Relaxed structures: R-3m Bi2Se3(0001) on C2/c BiVO4(010)

5 cells of Bi2Se3(0001) on 3 of BiVO4(010), with [10-10] along [102]; the film is strained by +4.6% and +0.7% in the plane and −2.7% along its normal. The learned potential PET-MAD placed the film on the substrate, for up to three pairs of terminations. DFT then relaxed up to 6 Å on each side of the interface, with the rest of the substrate held and the rest of the film rigid, and the same atoms of each slab alone.

The interface (54 Bi, 96 O, 45 Se and 24 V atoms), relaxed in r2SCAN+rVV10:
219
Lattice="5.112 5.1177 0 -10.2192 5.1177 0 0 0 64" pbc="T T F"
O -4.593 3.979 6.976
O 0.517 3.979 6.976
O -8.202 6.263 6.971
O -3.092 6.263 6.971
O 2.019 6.263 6.971
O -4.592 9.097 6.976
Bi -1.269 2.562 7.947
V -8.943 5.119 7.913
V -3.833 5.119 7.913
V 1.277 5.119 7.913
Bi -6.378 7.68 7.947
Bi -1.268 7.68 7.947
O -0.035 0.831 8.819
O -7.614 4.291 8.8
O -2.504 4.291 8.8
O 2.606 4.291 8.8
O -5.144 5.949 8.819
O -0.033 5.949 8.819
O -2.525 1.801 9.759
O -5.131 3.322 9.752
O -0.02 3.321 9.752
O -7.634 6.919 9.759
O -2.524 6.919 9.759
O -5.129 8.439 9.752
V -3.831 2.558 10.654
V 1.279 2.558 10.654
Bi -6.384 5.117 10.656
Bi -1.274 5.117 10.656
Bi 3.837 5.117 10.656
V -3.83 7.675 10.654
O 0.594 1.327 11.6
O -3.151 3.794 11.594
O 1.96 3.794 11.594
O -4.515 6.445 11.6
O 0.595 6.445 11.6
O -3.149 8.912 11.594
O -1.99 1.288 12.702
O -5.674 3.829 12.702
O -0.564 3.829 12.702
O -7.099 6.406 12.702
O -1.988 6.406 12.702
O -5.672 8.947 12.702
V -1.277 2.559 13.624
Bi -8.942 5.118 13.619
Bi -3.831 5.118 13.619
Bi 1.279 5.118 13.619
V -6.386 7.677 13.624
V -1.275 7.677 13.624
O 0 1.835 14.54
O -2.554 3.282 14.54
O 2.557 3.282 14.54
O -5.109 6.953 14.54
O 0.002 6.953 14.54
O -2.552 8.4 14.54
O -5.109 4.394 15.579
O 0.001 4.394 15.579
O -7.663 5.841 15.579
O -2.553 5.841 15.579
O 2.557 5.841 15.579
O -5.108 9.512 15.579
Bi -3.832 2.559 16.5
Bi 1.278 2.559 16.5
V -6.386 5.118 16.495
V -1.276 5.118 16.495
V 3.834 5.118 16.495
Bi -3.83 7.677 16.5
O -0.564 1.271 17.416
O -7.1 3.847 17.416
O -1.989 3.847 17.416
O 3.121 3.847 17.416
O -5.673 6.388 17.416
O -0.563 6.388 17.416
O -4.544 3.847 18.484
O 0.566 3.847 18.484
O -8.228 6.388 18.484
O -3.118 6.388 18.484
O 1.992 6.388 18.484
O -4.543 8.965 18.484
Bi -1.277 2.559 19.401
V -8.942 5.118 19.406
V -3.831 5.118 19.406
V 1.279 5.118 19.406
Bi -6.386 7.677 19.401
Bi -1.275 7.677 19.401
O 0.001 0.724 20.322
O -7.665 4.394 20.322
O -2.554 4.394 20.322
O 2.556 4.394 20.322
O -5.108 5.841 20.322
O 0.002 5.841 20.322
O -2.555 1.835 21.361
O -5.109 3.282 21.361
O 0.001 3.282 21.361
O -7.664 6.953 21.361
O -2.553 6.953 21.361
O -5.107 8.4 21.361
V -3.832 2.559 22.277
V 1.278 2.559 22.277
Bi -6.386 5.118 22.282
Bi -1.276 5.118 22.282
Bi 3.834 5.118 22.282
V -3.83 7.676 22.277
O 0.565 1.288 23.198
O -3.119 3.83 23.198
O 1.992 3.83 23.198
O -4.543 6.406 23.198
O 0.567 6.406 23.198
O -3.117 8.947 23.198
O -1.949 1.332 24.317
O -5.718 3.785 24.32
O -0.589 3.796 24.311
O -7.084 6.439 24.286
O -1.968 6.439 24.305
O -5.691 8.914 24.288
Bi -8.938 5.12 25.217
Bi -3.845 5.121 25.249
V -6.385 7.676 25.226
V -1.268 2.567 25.262
Bi 1.299 5.121 25.253
V -1.282 7.664 25.261
O 2.561 3.331 26.139
O -5.103 6.913 26.131
O 0.041 6.928 26.148
O 0.038 1.797 26.153
O -2.584 3.317 26.154
O -2.579 8.449 26.159
O -2.57 5.967 27.032
O -5.061 4.312 27.149
O 0.046 4.281 27.061
O 2.535 5.937 27.122
O -7.726 5.954 27.077
O -5.024 9.408 27.098
V -1.273 5.125 27.922
Bi 1.286 2.539 27.973
Bi -3.814 2.571 27.978
V -6.442 5.101 27.989
V 3.892 5.142 27.989
Bi -3.812 7.71 27.972
O -0.427 1.199 28.893
O -7.261 3.933 28.891
O -2.045 3.986 28.869
O -0.535 6.266 28.879
O 3.208 4.021 28.979
O -5.789 6.225 28.987
Se 1.687 2.049 31.375
Se -5.312 4.025 31.42
Se 2.668 6.214 31.407
Se -4.37 8.144 31.378
Se -1.309 5.132 31.539
Bi 3.43 3.769 32.823
Bi -7.773 4.757 32.849
Bi -0.656 2.744 32.916
Bi -3.69 5.79 32.94
Bi 0.405 6.847 32.967
Se 0.111 0.338 34.748
Se -2.958 3.485 34.834
Se 1.161 4.431 34.79
Se -6.092 6.561 34.755
Se -2.003 7.621 34.803
Bi 1.824 2.137 36.675
Bi -5.33 4.184 36.675
Bi -1.241 5.208 36.675
Bi 2.848 6.232 36.675
Bi -4.306 8.279 36.675
Se -0.547 2.833 38.178
Se 3.542 3.856 38.178
Se -7.701 4.88 38.178
Se -3.612 5.904 38.178
Se 0.476 6.927 38.178
Se 0.095 0.402 40.873
Se -2.97 3.473 40.873
Se 1.119 4.496 40.873
Se -6.035 6.543 40.873
Se -1.947 7.567 40.873
Bi 1.816 2.124 42.375
Bi -5.338 4.171 42.375
Bi -1.25 5.195 42.375
Bi 2.839 6.218 42.375
Bi -4.315 8.265 42.375
Se -0.565 2.811 44.261
Se 3.523 3.835 44.261
Se -7.719 4.859 44.261
Se -3.631 5.882 44.261
Se 0.458 6.906 44.261
Bi 0.12 0.431 46.151
Bi -2.945 3.502 46.151
Bi 1.144 4.526 46.151
Bi -6.01 6.573 46.151
Bi -1.922 7.596 46.151
Se -2.251 1.127 47.654
Se 1.838 2.151 47.654
Se -5.316 4.198 47.654
Se -1.228 5.221 47.654
Se -4.293 8.292 47.654
Se -0.585 2.79 50.35
Se 3.503 3.814 50.35
Se -7.739 4.837 50.35
Se -3.651 5.861 50.35
Se 0.438 6.884 50.35
Bi 0.112 0.418 51.852
Bi -2.954 3.489 51.852
Bi 1.135 4.512 51.852
Bi -6.019 6.559 51.852
Bi -1.93 7.583 51.852
Se -2.244 1.131 53.719
Se 1.845 2.155 53.719
Se -5.309 4.202 53.719
Se -1.22 5.225 53.719
Se -4.286 8.296 53.719
Bi -0.518 2.864 55.619
Bi 3.57 3.888 55.619
Bi -7.672 4.912 55.619
Bi -3.584 5.935 55.619
Bi 0.505 6.958 55.619
Se 0.181 0.493 57.096
Se -2.885 3.564 57.096
Se 1.204 4.588 57.096
Se -5.95 6.635 57.096
Se -1.861 7.658 57.096

The strained slab of R-3m Bi2Se3(0001) alone (30 Bi and 45 Se atoms), relaxed in r2SCAN+rVV10:
75
Lattice="5.112 5.1177 0 -10.2192 5.1177 0 0 0 40.32" pbc="T T F"
Se 1.748 2.058 7.328
Se -5.406 4.105 7.328
Se -1.317 5.128 7.328
Se 2.771 6.152 7.328
Se -4.383 8.199 7.328
Bi -0.621 2.759 8.804
Bi 3.467 3.783 8.804
Bi -7.775 4.806 8.804
Bi -3.687 5.83 8.804
Bi 0.402 6.854 8.804
Se 0.082 0.39 10.702
Se -2.983 3.461 10.702
Se 1.106 4.484 10.702
Se -6.048 6.532 10.702
Se -1.96 7.555 10.702
Bi 1.812 2.126 12.571
Bi -5.342 4.173 12.571
Bi -1.253 5.196 12.571
Bi 2.835 6.22 12.571
Bi -4.319 8.267 12.571
Se -0.559 2.821 14.074
Se 3.529 3.845 14.074
Se -7.713 4.868 14.074
Se -3.625 5.892 14.074
Se 0.464 6.915 14.074
Se 0.083 0.39 16.769
Se -2.982 3.461 16.769
Se 1.106 4.484 16.769
Se -6.048 6.532 16.769
Se -1.959 7.555 16.769
Bi 1.803 2.112 18.271
Bi -5.351 4.16 18.271
Bi -1.262 5.183 18.271
Bi 2.827 6.207 18.271
Bi -4.327 8.254 18.271
Se -0.578 2.8 20.157
Se 3.511 3.823 20.157
Se -7.732 4.847 20.157
Se -3.643 5.87 20.157
Se 0.446 6.894 20.157
Bi 0.108 0.42 22.048
Bi -2.957 3.49 22.048
Bi 1.131 4.514 22.048
Bi -6.023 6.561 22.048
Bi -1.934 7.585 22.048
Se 1.825 2.139 23.55
Se -5.329 4.186 23.55
Se -1.24 5.209 23.55
Se 2.849 6.233 23.55
Se -4.305 8.28 23.55
Se -0.598 2.779 26.246
Se 3.491 3.802 26.246
Se -7.752 4.826 26.246
Se -3.663 5.849 26.246
Se 0.426 6.873 26.246
Bi 0.099 0.407 27.748
Bi -2.966 3.477 27.748
Bi 1.123 4.501 27.748
Bi -6.031 6.548 27.748
Bi -1.943 7.571 27.748
Se 1.832 2.143 29.615
Se -5.322 4.19 29.615
Se -1.233 5.214 29.615
Se 2.856 6.237 29.615
Se -4.298 8.284 29.615
Bi -0.531 2.853 31.515
Bi 3.558 3.876 31.515
Bi -7.685 4.9 31.515
Bi -3.596 5.923 31.515
Bi 0.493 6.947 31.515
Se 0.168 0.482 32.992
Se -2.897 3.553 32.992
Se 1.192 4.576 32.992
Se -5.962 6.623 32.992
Se -1.874 7.647 32.992

The interface (54 Bi, 96 O, 45 Se and 24 V atoms), relaxed in r2SCAN+rVV10:
219
Lattice="5.112 5.1177 0 -10.2192 5.1177 0 0 0 64" pbc="T T F"
O -2.704 1.825 6.997
O -4.987 3.328 7.027
O 0.123 3.328 7.027
O -7.813 6.943 6.997
O -2.702 6.943 6.997
O -4.986 8.445 7.027
V -3.836 2.559 7.953
V 1.275 2.559 7.953
Bi -6.378 5.098 7.984
Bi -1.267 5.098 7.984
Bi 3.843 5.098 7.984
V -3.834 7.677 7.953
O 0.452 1.229 8.839
O -4.657 6.346 8.839
O 0.453 6.346 8.839
O -3 3.873 8.85
O 2.111 3.873 8.85
O -2.998 8.99 8.85
O -2.035 1.259 9.795
O -5.629 3.86 9.796
O -0.518 3.86 9.796
O -7.144 6.377 9.795
O -2.034 6.377 9.795
O -5.627 8.977 9.796
V -1.28 2.558 10.695
Bi -8.939 5.119 10.699
Bi -3.829 5.119 10.699
Bi 1.282 5.119 10.699
V -6.389 7.675 10.695
V -1.278 7.675 10.695
O -0.042 1.871 11.635
O -2.513 3.245 11.64
O 2.597 3.245 11.64
O -5.151 6.989 11.635
O -0.04 6.989 11.635
O -2.512 8.363 11.64
O -5.109 4.394 12.727
O 0.001 4.394 12.727
O -7.663 5.841 12.727
O -2.553 5.841 12.727
O 2.557 5.841 12.727
O -5.108 9.512 12.727
Bi -3.832 2.559 13.648
Bi 1.278 2.559 13.648
V -6.386 5.118 13.643
V -1.276 5.118 13.643
V 3.834 5.118 13.643
Bi -3.83 7.677 13.648
O -0.564 1.271 14.565
O -7.1 3.847 14.565
O -1.989 3.847 14.565
O 3.121 3.847 14.565
O -5.673 6.388 14.565
O -0.563 6.388 14.565
O -4.544 3.847 15.633
O 0.566 3.847 15.633
O -8.228 6.388 15.633
O -3.118 6.388 15.633
O 1.992 6.388 15.633
O -4.543 8.965 15.633
Bi -1.277 2.559 16.549
Bi -6.386 7.677 16.549
Bi -1.275 7.677 16.549
V -8.942 5.118 16.555
V -3.831 5.118 16.555
V 1.279 5.118 16.555
O 0.001 0.724 17.471
O -7.665 4.394 17.471
O -2.554 4.394 17.471
O 2.556 4.394 17.471
O -5.108 5.841 17.471
O 0.002 5.841 17.471
O -2.555 1.835 18.509
O -5.109 3.282 18.509
O 0.001 3.282 18.509
O -7.664 6.953 18.509
O -2.553 6.953 18.509
O -5.107 8.4 18.509
V -3.832 2.559 19.425
V 1.278 2.559 19.425
Bi -6.386 5.118 19.43
Bi -1.276 5.118 19.43
Bi 3.834 5.118 19.43
V -3.83 7.676 19.425
O 0.565 1.288 20.347
O -3.119 3.83 20.347
O 1.992 3.83 20.347
O -4.543 6.406 20.347
O 0.567 6.406 20.347
O -3.117 8.947 20.347
O -1.99 1.288 21.415
O -5.674 3.829 21.415
O -0.564 3.829 21.415
O -7.099 6.406 21.415
O -1.988 6.406 21.415
O -5.672 8.947 21.415
V -1.277 2.559 22.337
Bi -8.942 5.118 22.332
Bi -3.831 5.118 22.332
Bi 1.279 5.118 22.332
V -6.386 7.677 22.337
V -1.275 7.677 22.337
O 0 1.835 23.253
O -2.554 3.282 23.253
O 2.557 3.282 23.253
O -5.109 6.953 23.253
O 0.002 6.953 23.253
O -2.552 8.4 23.253
O -5.154 4.433 24.33
O -0.043 4.433 24.343
O 2.598 5.81 24.347
O -5.144 9.543 24.335
O -7.618 5.801 24.358
O -2.503 5.8 24.353
Bi -3.831 2.568 25.267
Bi 1.276 2.566 25.3
V -6.375 5.122 25.294
V -1.264 5.127 25.301
V 3.843 5.124 25.281
Bi -3.837 7.68 25.276
O -0.52 1.296 26.184
O -7.163 3.822 26.196
O -2.032 3.82 26.202
O 3.079 3.835 26.197
O -5.641 6.431 26.18
O -0.505 6.436 26.177
O 0.449 3.835 27.107
O -4.704 3.861 27.076
O -2.975 6.452 27.135
O -4.655 8.914 27.12
O -8.144 6.492 27.176
O 2.102 6.502 27.158
Bi -1.318 2.601 28.02
V -8.941 5.115 28.016
V -3.825 5.126 27.986
V 1.297 5.127 28.005
Bi -6.402 7.743 28.032
Bi -1.294 7.752 28
O -2.72 4.263 28.911
O -7.754 4.354 28.929
O 2.472 4.352 28.918
O 0.125 0.649 28.989
O 0.174 5.829 28.978
O -4.919 5.888 28.954
Se -4.683 8.409 31.35
Se -2.59 1.382 31.38
Se 1.501 2.327 31.352
Se -5.65 4.28 31.415
Se -1.587 5.457 31.448
Bi 3.201 4.045 32.829
Bi -8.055 5.064 32.826
Bi -0.886 3.034 32.907
Bi -3.951 6.081 32.877
Bi 0.142 7.124 32.922
Se -0.16 0.672 34.735
Se -6.352 6.819 34.731
Se -3.196 3.748 34.781
Se 0.888 4.737 34.795
Se -2.236 7.846 34.758
Bi -2.518 1.393 36.649
Bi 1.571 2.416 36.649
Bi -5.583 4.463 36.649
Bi -1.495 5.487 36.649
Bi -4.56 8.557 36.649
Se -0.801 3.112 38.151
Se 3.288 4.135 38.151
Se -7.955 5.159 38.151
Se -3.866 6.182 38.151
Se 0.223 7.206 38.151
Se -0.158 0.681 40.847
Se -3.224 3.751 40.847
Se 0.865 4.775 40.847
Se -6.289 6.822 40.847
Se -2.2 7.846 40.847
Bi -2.527 1.379 42.349
Bi 1.562 2.403 42.349
Bi -5.592 4.45 42.349
Bi -1.503 5.473 42.349
Bi -4.569 8.544 42.349
Se -0.819 3.09 44.234
Se 3.27 4.114 44.234
Se -7.973 5.137 44.234
Se -3.884 6.161 44.234
Se 0.204 7.184 44.234
Bi -0.133 0.71 46.126
Bi -3.199 3.781 46.126
Bi 0.89 4.804 46.126
Bi -6.264 6.851 46.126
Bi -2.175 7.875 46.126
Se -2.505 1.406 47.628
Se 1.584 2.429 47.628
Se -5.57 4.476 47.628
Se -1.482 5.5 47.628
Se -4.547 8.57 47.628
Se -0.839 3.069 50.324
Se 3.25 4.093 50.324
Se -7.993 5.116 50.324
Se -3.904 6.14 50.324
Se 0.184 7.163 50.324
Bi -0.142 0.697 51.825
Bi -3.207 3.768 51.825
Bi 0.881 4.791 51.825
Bi -6.273 6.838 51.825
Bi -2.184 7.862 51.825
Se -2.498 1.41 53.693
Se 1.591 2.433 53.693
Se -5.563 4.481 53.693
Se -1.474 5.504 53.693
Se -4.54 8.575 53.693
Bi -0.772 3.143 55.593
Bi 3.316 4.167 55.593
Bi -7.926 5.19 55.593
Bi -3.837 6.214 55.593
Bi 0.251 7.237 55.593
Se -0.073 0.772 57.07
Se -3.138 3.843 57.07
Se 0.95 4.866 57.07
Se -6.204 6.914 57.07
Se -2.115 7.937 57.07
